Relaxed point defects in BaRh4Sb12 (Im-3)

Each is one defect in a periodic cell, named by the atoms that it adds and removes. Nearby atoms may have rearranged, and its site needn't be the most stable one. Unless it was free, the lattice is the bulk crystal's, which may come from another functional.

One Ba vacancy (Ba2Rh12Sb36), relaxed in r2SCAN+rVV10:
50
Lattice="0 0 9.3762 0 9.3762 0 -14.0642 -14.0642 -23.4404" pbc="T T T"
Sb -12.596 -9.376 -20.225
Sb -12.596 -9.376 -17.28
Rh -11.715 -11.709 -16.418
Rh -11.715 -7.043 -16.418
Sb -9.376 -7.899 -15.53
Sb -10.952 -4.688 -15.51
Sb -9.376 -1.478 -15.53
Sb -12.618 -10.873 -14.064
Sb -12.618 -7.88 -14.064
Sb -9.376 -7.899 -12.598
Sb -10.952 -4.688 -12.618
Sb -7.978 -4.688 -12.589
Sb -9.376 -1.478 -12.598
Rh -11.715 -11.709 -11.711
Rh -11.715 -7.043 -11.711
Rh -7.032 -7.032 -11.72
Rh -7.032 -2.344 -11.72
Sb -10.858 -6.155 -9.376
Sb -7.899 -6.154 -9.376
Sb -10.858 -3.221 -9.376
Sb -7.899 -3.222 -9.376
Ba -9.332 0 -9.376
Sb -6.086 0 -7.901
Rh -7.032 -7.032 -7.032
Rh -7.032 -2.344 -7.032
Sb -7.978 -4.688 -6.163
Ba -4.732 -4.688 -4.688
Sb -6.165 -1.466 -4.688
Sb -3.206 -1.467 -4.688
Sb -6.165 1.466 -4.688
Sb -3.206 1.467 -4.688
Rh -2.35 2.355 -2.353
Rh -2.35 7.021 -2.353
Sb -4.688 -3.211 -1.466
Sb -6.086 0 -1.475
Sb -4.688 3.211 -1.466
Sb -3.112 0 -1.446
Sb -1.446 3.192 0
Sb -1.446 6.185 0
Sb -3.112 0 1.446
Sb -4.688 -3.211 1.466
Sb -4.688 3.211 1.466
Rh -2.35 2.355 2.353
Rh -2.35 7.021 2.353
Sb 0 1.45 3.189
Sb -1.468 4.688 3.216
Sb 0 7.926 3.189
Sb 0 1.45 6.187
Sb -1.468 4.688 6.161
Sb 0 7.926 6.187

One Rh vacancy (Ba3Rh11Sb36), relaxed in r2SCAN+rVV10:
50
Lattice="0 0 9.3762 0 9.3762 0 -14.0642 -14.0642 -23.4404" pbc="T T T"
Sb -12.612 -9.434 -20.291
Sb -13.99 -12.51 -20.207
Sb -14.062 -6.136 -20.199
Sb -12.612 -9.381 -17.29
Sb -14.059 -6.157 -17.277
Rh -11.72 -11.72 -16.408
Rh -11.72 -7.032 -16.408
Sb -9.381 -7.907 -15.54
Sb -10.828 -4.683 -15.527
Sb -9.374 -1.481 -15.542
Sb -12.589 -7.903 -14.064
Sb -12.486 -10.829 -13.989
Ba -14.009 -4.644 -14.024
Sb -9.379 -7.929 -12.617
Sb -7.921 -4.71 -12.609
Sb -9.451 -1.554 -12.61
Sb -10.828 -4.63 -12.526
Rh -11.72 -7.032 -11.72
Sb -10.954 -3.235 -9.451
Ba -9.431 -9.42 -9.417
Sb -10.852 -6.161 -9.376
Sb -7.898 -6.17 -9.393
Sb -7.96 -3.243 -9.389
Sb -6.153 -0.005 -7.919
Rh -7.021 -2.346 -7.06
Rh -7.031 2.338 -7.041
Sb -7.912 -4.685 -6.185
Ba -4.688 -4.688 -4.688
Sb -6.208 -1.462 -4.693
Sb -3.231 -1.458 -4.679
Sb -6.145 1.458 -4.697
Sb -3.168 1.462 -4.683
Rh -7.012 -2.357 -2.364
Rh -7.014 2.337 -2.357
Rh -2.345 -2.338 -2.336
Rh -2.356 2.346 -2.317
Sb -4.687 -3.212 -1.463
Sb -6.167 -0.017 -1.49
Sb -3.223 0.005 -1.457
Sb -4.687 3.218 -1.454
Sb -1.416 3.243 0.013
Sb -1.478 6.17 0.017
Sb -4.689 -3.218 1.454
Sb -3.209 0.017 1.49
Sb -4.689 3.212 1.463
Rh -2.362 -2.337 2.357
Rh -2.364 2.357 2.364
Sb -1.456 4.71 3.233
Sb -0.002 1.481 6.166
Sb -1.464 4.685 6.185

One Sb vacancy (Ba3Rh12Sb35), relaxed in r2SCAN+rVV10:
50
Lattice="0 0 9.3762 0 9.3762 0 -14.0642 -14.0642 -23.4404" pbc="T T T"
Sb -12.609 -9.429 -20.23
Sb -12.601 -9.383 -17.268
Rh -11.713 -11.711 -16.353
Rh -11.725 -7.036 -16.394
Sb -9.364 -1.455 -15.555
Sb -9.38 -7.908 -15.536
Sb -10.869 -4.679 -15.514
Sb -12.571 -10.845 -14.014
Sb -12.601 -7.904 -14.037
Sb -9.36 -7.881 -12.623
Sb -10.88 -4.658 -12.557
Sb -7.921 -4.679 -12.606
Sb -9.302 -1.44 -12.641
Rh -11.534 -2.259 -11.755
Rh -11.72 -7.074 -11.692
Sb -10.881 -6.165 -9.374
Sb -7.922 -6.146 -9.405
Sb -11.031 -3.215 -9.407
Sb -7.974 -3.216 -9.404
Ba -9.39 -0.025 -9.416
Sb -6.144 0.009 -7.918
Rh -7.075 -7.026 -7.056
Rh -7.041 -2.329 -7.068
Sb -7.926 -4.677 -6.185
Sb -6.142 -1.458 -4.717
Sb -3.183 -1.477 -4.686
Sb -6.09 1.472 -4.716
Sb -3.033 1.473 -4.718
Ba -4.674 4.663 -4.728
Rh -7.023 -7.017 -2.38
Rh -6.989 -2.338 -2.368
Rh -2.351 2.353 -2.289
Rh -2.339 7.029 -2.33
Sb -4.684 -3.22 -1.472
Sb -6.138 0.011 -1.497
Sb -3.196 0.009 -1.45
Sb -4.7 3.233 -1.491
Sb -1.463 6.16 0.027
Ba 0 0.083 0.094
Sb -1.493 3.219 0.05
Sb -4.704 -3.193 1.441
Sb -4.763 3.248 1.423
Sb -3.184 0.03 1.507
Rh -2.53 2.429 2.309
Rh -2.344 6.991 2.372
Sb -1.455 4.636 3.21
Sb 0 8.081 3.219
Sb 0 1.505 6.023
Sb -1.463 4.681 6.173
Sb 0 7.957 6.152
